Relaxed structures: P213 FeSi(110) on Fm-3m ZrO2(110)

2 cells of FeSi(110) on 3 of ZrO2(110), with [1-10] along [1-1-2]; the film is strained by +0.0% and +0.0% in the plane and +0.1% along its normal. The learned potential PET-MAD placed the film on the substrate, for up to three pairs of terminations. DFT then relaxed up to 6 Å on each side of the interface, with the rest of the substrate held and the rest of the film rigid, and the same atoms of each slab alone.

The interface (64 Fe, 66 O, 64 Si and 33 Zr atoms), relaxed in r2SCAN+rVV10:
227
Lattice="3.5926 5.0807 0 -7.1852 5.0807 0 0 0 57.6" pbc="T T F"
O -5.389 3.863 6.873
O -1.797 3.863 6.873
O 1.796 3.863 6.873
O -5.389 6.308 6.874
O -1.796 6.308 6.874
O 1.797 6.308 6.874
Zr -3.592 5.079 7.137
Zr 0.001 5.079 7.137
Zr -3.592 10.16 7.137
Zr -1.795 2.539 8.528
Zr -5.387 7.62 8.528
Zr -1.795 7.62 8.528
O 0.001 1.272 8.71
O -3.591 3.796 8.709
O 0.002 3.796 8.709
O -3.592 6.353 8.71
O 0.001 6.353 8.71
O -3.591 8.877 8.709
O -1.796 1.271 10.504
O -5.389 3.819 10.504
O -1.796 3.819 10.504
O 1.797 3.819 10.504
O -5.388 6.352 10.504
O -1.796 6.352 10.504
Zr 0 0 10.577
Zr -3.593 5.081 10.577
Zr 0 5.081 10.577
O 0 1.27 12.293
Zr -1.796 2.54 12.293
Zr 1.796 2.54 12.293
O -3.593 3.81 12.293
O 0 3.81 12.293
O -3.593 6.351 12.293
O 0 6.351 12.293
Zr -1.796 7.621 12.293
O -3.593 8.891 12.293
Zr 0 0 14.089
O -1.796 1.27 14.089
O -5.389 3.811 14.089
O -1.796 3.811 14.089
O 1.796 3.81 14.089
Zr -3.593 5.081 14.089
Zr 0 5.081 14.089
O -5.389 6.351 14.089
O -1.796 6.351 14.089
O 0 1.27 15.885
Zr -1.796 2.54 15.885
Zr 1.796 2.54 15.885
O -3.593 3.81 15.885
O 0 3.81 15.885
O -3.593 6.351 15.885
O 0 6.351 15.885
Zr -1.796 7.621 15.885
O -3.593 8.891 15.885
Zr 0 0 17.681
O -1.796 1.27 17.681
O -5.389 3.811 17.681
O -1.796 3.811 17.681
O 1.796 3.81 17.681
Zr -3.593 5.081 17.681
Zr 0 5.081 17.681
O -5.389 6.351 17.681
O -1.796 6.351 17.681
O 0 1.27 19.478
Zr -1.796 2.54 19.478
Zr 1.796 2.54 19.478
O -3.593 3.81 19.478
O 0 3.81 19.478
O -3.593 6.351 19.478
O 0 6.351 19.478
Zr -1.796 7.621 19.478
O -3.593 8.891 19.478
O -1.726 3.686 21.29
O 1.766 3.685 21.286
Zr -7.166 5.082 21.274
Zr -3.603 5.061 21.259
Zr -0.005 5.069 21.282
O -5.36 6.231 21.252
O -1.842 6.219 21.271
O 1.798 6.222 21.288
O -1.824 8.769 21.278
O 0.078 1.451 23.002
O -3.587 3.904 23.031
O -0.07 6.541 22.972
Zr -1.784 2.503 23.055
Zr 1.802 2.567 23.081
O -3.653 6.458 23.103
Zr -1.875 7.62 23.086
O -3.626 9.052 23.077
O 0.087 3.972 23.215
O 1.805 6.072 24.54
Zr -3.638 4.986 24.821
Zr -0.075 5.309 24.817
O -1.854 6.226 24.809
Zr -0.041 0.037 24.918
O -1.909 3.615 24.918
O -1.867 8.748 24.925
O -5.409 6.218 24.991
O 2.256 3.387 25.162
Si -4.566 7.13 26.269
Si -1.28 3.71 26.489
Si -2.109 8.493 26.711
Fe -2.45 6.183 26.762
Fe 1.081 3.695 26.871
Si 1.347 5.872 27.14
Fe 3.455 4.885 27.601
Fe -0.156 7.495 27.63
Fe -4.527 5.036 27.79
Fe -0.997 2.348 28.008
Si 1.03 1.578 28.374
Fe -4.083 7.507 28.447
Si -2.597 4.194 28.497
Fe -0.478 4.962 28.453
Si 1.798 4.186 29.038
Si -1.819 6.76 28.971
Si -2.663 9.309 29.433
Si 0.878 6.767 29.498
Si -4.176 5.817 30.018
Fe -0.561 0.981 30.082
Si -0.578 3.267 30.068
Fe -4.16 3.561 30.057
Fe 1.63 2.41 30.733
Fe -1.961 4.967 30.733
Fe 0.735 4.95 30.888
Fe -2.855 7.495 30.86
Fe -2.281 2.418 31.611
Si 2.795 4.191 31.579
Fe -5.863 4.95 31.595
Si -0.817 6.754 31.581
Si -0.003 1.667 32.151
Si -3.595 4.207 32.151
Si -0.903 4.207 32.576
Si -4.495 6.747 32.576
Fe 1.227 3.565 33.14
Si 1.23 5.818 33.141
Fe -2.366 6.106 33.14
Si -2.363 8.359 33.141
Fe 3.432 4.954 33.846
Fe -0.161 7.494 33.846
Fe -1.061 2.413 33.997
Fe -4.654 4.954 33.997
Si 0.989 1.661 34.699
Si -2.604 4.201 34.699
Fe -0.485 4.958 34.7
Fe -4.078 7.498 34.7
Si 1.793 4.207 35.266
Si -1.799 6.748 35.266
Si 0.894 6.747 35.691
Si -2.699 9.288 35.691
Fe -0.57 1.025 36.255
Si -0.566 3.278 36.255
Fe -4.162 3.565 36.255
Si -4.159 5.818 36.255
Fe 1.635 2.414 36.961
Fe -1.957 4.954 36.961
Fe 0.735 4.954 37.111
Fe -2.857 7.494 37.111
Fe -2.282 2.418 37.815
Si 2.785 4.201 37.814
Fe -5.874 4.958 37.815
Si -0.808 6.742 37.814
Si -0.003 1.667 38.381
Si -3.595 4.207 38.381
Si -0.903 4.207 38.806
Si -4.495 6.747 38.806
Fe 1.227 3.565 39.37
Si 1.23 5.818 39.37
Fe -2.366 6.106 39.37
Si -2.363 8.359 39.37
Fe 3.432 4.954 40.076
Fe -0.161 7.494 40.076
Fe -1.061 2.413 40.226
Fe -4.654 4.954 40.226
Si 0.989 1.661 40.929
Si -2.604 4.201 40.929
Fe -0.485 4.958 40.93
Fe -4.078 7.498 40.93
Si 1.793 4.207 41.496
Si -1.799 6.748 41.496
Si 0.894 6.747 41.921
Si -2.699 9.288 41.921
Fe -0.57 1.025 42.485
Si -0.566 3.278 42.485
Fe -4.162 3.565 42.485
Si -4.159 5.818 42.485
Fe 1.635 2.414 43.19
Fe -1.957 4.954 43.19
Fe 0.735 4.954 43.341
Fe -2.857 7.494 43.341
Fe -2.282 2.418 44.045
Si 2.785 4.201 44.044
Fe -5.874 4.958 44.045
Si -0.808 6.742 44.044
Si -0.003 1.667 44.611
Si -3.595 4.207 44.611
Si -0.903 4.207 45.035
Si -4.495 6.747 45.035
Fe 1.226 3.558 45.593
Si 1.228 5.813 45.59
Fe -2.366 6.098 45.593
Si -2.365 8.353 45.59
Fe 3.42 4.95 46.271
Fe -0.173 7.491 46.271
Fe -1.065 2.422 46.439
Fe -4.657 4.962 46.439
Si 0.992 1.68 47.148
Si -2.601 4.22 47.148
Fe -0.474 4.942 47.157
Fe -4.067 7.483 47.157
Si 1.774 4.185 47.721
Si -1.818 6.726 47.721
Si 0.903 6.769 48.094
Si -2.689 9.309 48.094
Fe -0.591 1.001 48.619
Fe -4.184 3.541 48.619
Si -0.532 3.298 48.847
Si -4.125 5.838 48.847
Fe 1.593 2.406 49.371
Fe -1.999 4.947 49.371
Fe 0.761 5.036 49.531
Fe -2.831 7.577 49.531
Fe -2.231 2.428 50.179
Si 2.828 4.178 50.159
Fe -5.824 4.969 50.179
Si -0.765 6.718 50.159
Si -0.12 1.59 50.752
Si -3.713 4.13 50.752

The strained slab of P213 FeSi(110) alone (64 Fe and 64 Si atoms), relaxed in r2SCAN+rVV10:
128
Lattice="3.5926 5.0807 0 -7.1852 5.0807 0 0 0 38.4" pbc="T T F"
Si -0.888 4.506 6.991
Si -4.48 7.047 6.99
Fe 1.161 3.579 7.609
Si 1.24 5.845 7.592
Fe -2.432 6.119 7.609
Si -2.352 8.385 7.592
Fe 3.337 4.959 8.248
Fe -0.255 7.5 8.248
Fe -1.085 2.513 8.398
Fe -4.678 5.053 8.398
Si 0.958 1.662 8.957
Si -2.634 4.202 8.957
Fe -0.519 5.029 9.174
Fe -4.112 7.569 9.174
Si 1.729 4.242 9.688
Si -1.864 6.782 9.688
Si 0.862 6.803 10.056
Si -2.731 9.343 10.056
Fe -0.605 1.065 10.627
Si -0.631 3.312 10.636
Fe -4.197 3.606 10.627
Si -4.224 5.852 10.636
Fe 1.576 2.459 11.353
Fe -2.017 4.999 11.353
Fe 0.688 5.012 11.519
Fe -2.905 7.553 11.519
Fe -2.325 2.464 12.199
Si 2.738 4.248 12.19
Fe -5.918 5.005 12.199
Si -0.855 6.788 12.19
Si -0.051 1.712 12.759
Si -3.643 4.252 12.759
Si -0.95 4.252 13.183
Si -4.543 6.792 13.183
Fe 1.179 3.61 13.747
Si 1.182 5.863 13.748
Fe -2.414 6.151 13.747
Si -2.411 8.404 13.748
Fe 3.384 4.999 14.453
Fe -0.209 7.539 14.453
Fe -1.109 2.458 14.604
Fe -4.702 4.998 14.604
Si 0.941 1.706 15.306
Si -2.652 4.246 15.306
Fe -0.533 5.003 15.307
Fe -4.126 7.543 15.307
Si 1.746 4.252 15.873
Si -1.847 6.793 15.873
Si 0.846 6.792 16.298
Si -2.747 9.332 16.298
Fe -0.618 1.07 16.862
Si -0.614 3.323 16.863
Fe -4.21 3.61 16.862
Si -4.207 5.863 16.863
Fe 1.587 2.458 17.568
Fe -2.005 4.999 17.568
Fe 0.687 4.998 17.718
Fe -2.905 7.539 17.718
Fe -2.33 2.463 18.422
Si 2.737 4.246 18.421
Fe -5.922 5.003 18.422
Si -0.856 6.786 18.421
Si -0.051 1.712 18.988
Si -3.643 4.252 18.988
Si -0.95 4.252 19.413
Si -4.543 6.792 19.413
Fe 1.179 3.61 19.977
Si 1.182 5.863 19.977
Fe -2.414 6.151 19.977
Si -2.411 8.404 19.977
Fe 3.384 4.999 20.683
Fe -0.209 7.539 20.683
Fe -1.109 2.458 20.833
Fe -4.702 4.998 20.833
Si 0.941 1.706 21.536
Si -2.652 4.246 21.536
Fe -0.533 5.003 21.537
Fe -4.126 7.543 21.537
Si 1.746 4.252 22.103
Si -1.847 6.793 22.103
Si 0.846 6.792 22.528
Si -2.747 9.332 22.528
Fe -0.618 1.07 23.092
Si -0.614 3.323 23.092
Fe -4.21 3.61 23.092
Si -4.207 5.863 23.092
Fe 1.587 2.458 23.797
Fe -2.005 4.999 23.797
Fe 0.687 4.998 23.948
Fe -2.905 7.539 23.948
Fe -2.33 2.463 24.652
Si 2.737 4.246 24.651
Fe -5.922 5.003 24.652
Si -0.856 6.786 24.651
Si -0.051 1.712 25.218
Si -3.643 4.252 25.218
Si -0.95 4.252 25.642
Si -4.543 6.792 25.642
Fe 1.178 3.603 26.201
Si 1.18 5.858 26.198
Fe -2.414 6.143 26.201
Si -2.413 8.398 26.198
Fe 3.372 4.995 26.878
Fe -0.221 7.536 26.878
Fe -1.113 2.466 27.046
Fe -4.705 5.007 27.046
Si 0.944 1.725 27.756
Si -2.649 4.265 27.756
Fe -0.523 4.987 27.764
Fe -4.115 7.528 27.764
Si 1.727 4.23 28.328
Si -1.866 6.771 28.328
Si 0.855 6.814 28.701
Si -2.737 9.354 28.701
Fe -0.639 1.046 29.226
Fe -4.232 3.586 29.226
Si -0.58 3.343 29.454
Si -4.173 5.883 29.454
Fe 1.545 2.451 29.978
Fe -2.047 4.992 29.978
Fe 0.713 5.081 30.138
Fe -2.879 7.622 30.138
Fe -2.279 2.473 30.786
Si 2.78 4.223 30.767
Fe -5.872 5.014 30.786
Si -0.813 6.763 30.767
Si -0.168 1.635 31.359
Si -3.761 4.175 31.359
